Relaxed structures: Cu2GeSSe2

In Cu2GeSSe2, one Ge atom in 5 was replaced by Ga or Sb. All runs used one cell of 30 atoms, in which the atoms and the lattice relaxed.

Cu2GeSSe2 (Cm), relaxed in PBEsol:
{"group": "Cm", "cell": {"a": 6.626, "b": 11.505, "c": 3.915, "beta": 126.21}, "sites": [["Cu", "4b", 0.0005, 0.3423, 0.0002], ["Ge", "2a", 0.4992, 0.5, 0.9994], ["S", "2a", 0.2556, 0, 0.7561], ["Se", "4b", 0.2478, 0.3288, 0.7477]]}

Cu2GeSSe2 (started in Cm), relaxed in HSE06:
{"group": "Imm2", "cell": {"a": 3.855, "b": 11.648, "c": 5.53}, "sites": [["Cu", "4d", 0, 0.1556, 0.0002], ["Ge", "2b", 0, 0.5, 0.0117], ["S", "2a", 0, 0, 0.2562], ["Se", "4d", 0, 0.3317, 0.2402]]}

Ga substituting for Ge in Cu2GeSSe2 (Cm), 1 in 5, relaxed in r2SCAN:
30
Lattice="-5.7546 -5.7989 -2.7445 -5.7546 5.7989 -2.7445 7.6729 0 -5.4894" pbc="T T T"
S -5.771 0 -9.588
S -1.894 0 -9.591
Cu -1.901 -1.837 -8.248
Cu -1.901 1.837 -8.248
Se -3.828 -1.966 -6.854
Se -3.828 1.966 -6.854
Se 0.013 -1.975 -6.83
Se 3.836 -1.964 -6.839
Se 0.013 1.975 -6.83
Se 3.836 1.964 -6.839
Cu -3.853 -3.966 -5.507
Cu -0.01 -3.97 -5.49
Ge -7.703 0 -5.515
Ge -3.843 0 -5.532
Ge 0.005 0 -5.521
Ge 3.865 0 -5.506
Cu -3.853 3.966 -5.507
Cu -0.01 3.97 -5.49
Se -5.757 -3.822 -4.089
Se -1.936 -3.832 -4.093
S -5.765 0 -4.106
S -1.928 0 -4.09
S 1.928 0 -4.093
Se -5.757 3.822 -4.089
Se -1.936 3.832 -4.093
Cu -5.753 -1.834 -2.765
Cu -1.91 -1.832 -2.754
Cu -5.753 1.834 -2.765
Cu -1.91 1.832 -2.754
Ga 0.002 0 -0.044

Ga substituting for Ge in Cu2GeSSe2 (Cm), 1 in 5, relaxed in PBEsol:
30
Lattice="-5.7435 -5.7675 -2.7132 -5.7435 5.7675 -2.7132 7.6591 0 -5.4288" pbc="T T T"
S -5.749 0 -9.456
S -1.9 0 -9.459
Cu -1.895 -1.825 -8.153
Cu -1.895 1.825 -8.153
Se -3.82 -1.976 -6.793
Se 0.015 -1.987 -6.772
Se 3.83 -1.976 -6.781
Se -3.82 1.976 -6.793
Se 0.015 1.987 -6.772
Se 3.83 1.976 -6.781
Ge -3.834 0 -5.46
Ge 0.004 0 -5.453
Cu -0.009 -3.951 -5.426
Cu -3.845 -3.944 -5.447
Ge -7.688 0 -5.446
Ge 3.858 0 -5.44
Cu -3.845 3.944 -5.447
Cu -0.009 3.951 -5.426
Se -5.746 -3.787 -4.057
Se -1.932 -3.791 -4.067
Se -5.746 3.787 -4.057
Se -1.932 3.791 -4.067
S -5.755 0 -4.032
S -1.922 0 -4.016
S 1.924 0 -4.023
Cu -5.741 -1.821 -2.732
Cu -1.908 -1.825 -2.724
Cu -5.741 1.821 -2.732
Cu -1.908 1.825 -2.724
Ga 0.001 0 -0.035

Ga substituting for Ge in Cu2GeSSe2 (Cm), 1 in 5, relaxed in HSE06:
30
Lattice="-5.6966 -5.8318 -2.793 -5.6966 5.8318 -2.793 7.5952 0 -5.5859" pbc="T T T"
S -1.845 0 -9.799
Cu -1.867 -1.834 -8.396
Cu -1.867 1.834 -8.396
Se -3.786 -1.956 -6.949
Se 0.022 -1.968 -6.911
Se 3.798 -1.953 -6.921
Se -3.786 1.956 -6.949
Se 0.022 1.968 -6.911
Se 3.798 1.953 -6.921
Ge -3.796 0 -5.664
Cu -3.827 -3.991 -5.601
Cu -0.023 -4.011 -5.582
Ge -7.616 0 -5.631
Ge 0.002 0 -5.646
Ge 3.813 0 -5.617
Cu -3.827 3.991 -5.601
Cu -0.023 4.011 -5.582
S -5.683 0 -4.238
S -1.906 0 -4.219
S 1.886 0 -4.214
S 5.648 0 -4.21
Se -1.926 -3.873 -4.13
Se -5.703 -3.849 -4.13
Se -5.703 3.849 -4.13
Se -1.926 3.873 -4.13
Cu -5.687 -1.837 -2.815
Cu -1.888 -1.838 -2.797
Cu -5.687 1.837 -2.815
Cu -1.888 1.838 -2.797
Ga 0 0 -0.064

Sb substituting for Ge in Cu2GeSSe2 (Cm), 1 in 5, relaxed in r2SCAN:
30
Lattice="-5.9625 -5.7806 -2.7128 -5.9625 5.7806 -2.7128 7.9518 0 -5.4295" pbc="T T T"
Sb -3.971 0 -10.484
S -1.497 0 -9.404
Cu -1.913 -1.866 -8.144
Cu -1.913 1.866 -8.144
Se -3.954 -1.954 -6.865
Se -3.954 1.954 -6.865
Se 0.062 -1.981 -6.787
Se 3.943 -1.947 -6.803
Se 3.943 1.947 -6.803
Se 0.062 1.981 -6.787
Ge -7.787 0 -5.476
Ge -3.92 0 -5.527
Ge -0.029 0 -5.489
Ge 3.776 0 -5.452
Cu -3.978 -3.939 -5.435
Cu -0.057 -3.932 -5.406
Cu -3.978 3.939 -5.435
Cu -0.057 3.932 -5.406
Se -5.974 -3.843 -4.09
S -5.839 0 -4.119
S -1.998 0 -4.094
S 1.866 0 -4.053
Se -5.974 3.843 -4.09
Se -2.015 -3.786 -4.037
S 5.472 0 -3.985
Se -2.015 3.786 -4.037
Cu -5.95 -1.84 -2.775
Cu -5.95 1.84 -2.775
Cu -2.005 -1.778 -2.69
Cu -2.005 1.778 -2.69

Sb substituting for Ge in Cu2GeSSe2 (Cm), 1 in 5, relaxed in PBEsol:
30
Lattice="-5.9385 -5.7518 -2.6763 -5.9385 5.7518 -2.6763 7.9224 0 -5.3622" pbc="T T T"
Sb -3.951 0 -10.32
S -1.504 0 -9.266
Cu -1.916 -1.848 -8.042
Cu -1.916 1.848 -8.042
Se -3.94 -1.966 -6.791
Se -3.94 1.966 -6.791
Se 0.06 -1.99 -6.722
Se 3.932 -1.959 -6.735
Se 0.06 1.99 -6.722
Se 3.932 1.959 -6.735
Cu -3.958 -3.916 -5.365
Ge -7.751 0 -5.412
Ge -3.904 0 -5.445
Ge -0.03 0 -5.413
Ge 3.758 0 -5.383
Cu -3.958 3.916 -5.365
Cu -0.048 -3.915 -5.342
Cu -0.048 3.915 -5.342
Se -5.943 -3.811 -4.044
Se -2.004 -3.741 -4.004
S -5.826 0 -4.036
S -1.987 0 -4.011
S 1.865 0 -3.971
Se -2.004 3.741 -4.004
Se -5.943 3.811 -4.044
S 5.469 0 -3.91
Cu -5.929 -1.827 -2.738
Cu -5.929 1.827 -2.738
Cu -1.991 -1.769 -2.648
Cu -1.991 1.769 -2.648

Sb substituting for Ge in Cu2GeSSe2 (Cm), 1 in 5, relaxed in HSE06:
30
Lattice="-5.9401 -5.8059 -2.7529 -5.9401 5.8059 -2.7529 7.9207 0 -5.5072" pbc="T T T"
Sb -3.959 0 -10.642
S -1.474 0 -9.581
Cu -1.901 -1.873 -8.267
Cu -1.901 1.873 -8.267
Se 0.058 -1.97 -6.858
Se -3.934 -1.949 -6.94
Se 3.914 -1.934 -6.876
Se -3.934 1.949 -6.94
Se 3.914 1.934 -6.876
Se 0.058 1.97 -6.858
Ge -7.746 0 -5.563
Ge -3.899 0 -5.638
Ge -0.036 0 -5.591
Cu -3.964 -3.963 -5.493
Cu -0.06 -3.957 -5.48
Ge 3.749 0 -5.542
Cu -3.964 3.963 -5.493
Cu -0.06 3.957 -5.48
S -5.792 0 -4.238
S -1.988 0 -4.225
S 1.838 0 -4.17
Se -5.957 -3.888 -4.112
Se -1.997 -3.825 -4.066
S 5.436 0 -4.089
Se -1.997 3.825 -4.066
Se -5.957 3.888 -4.112
Cu -5.929 -1.852 -2.819
Cu -5.929 1.852 -2.819
Cu -2.001 -1.78 -2.717
Cu -2.001 1.78 -2.717
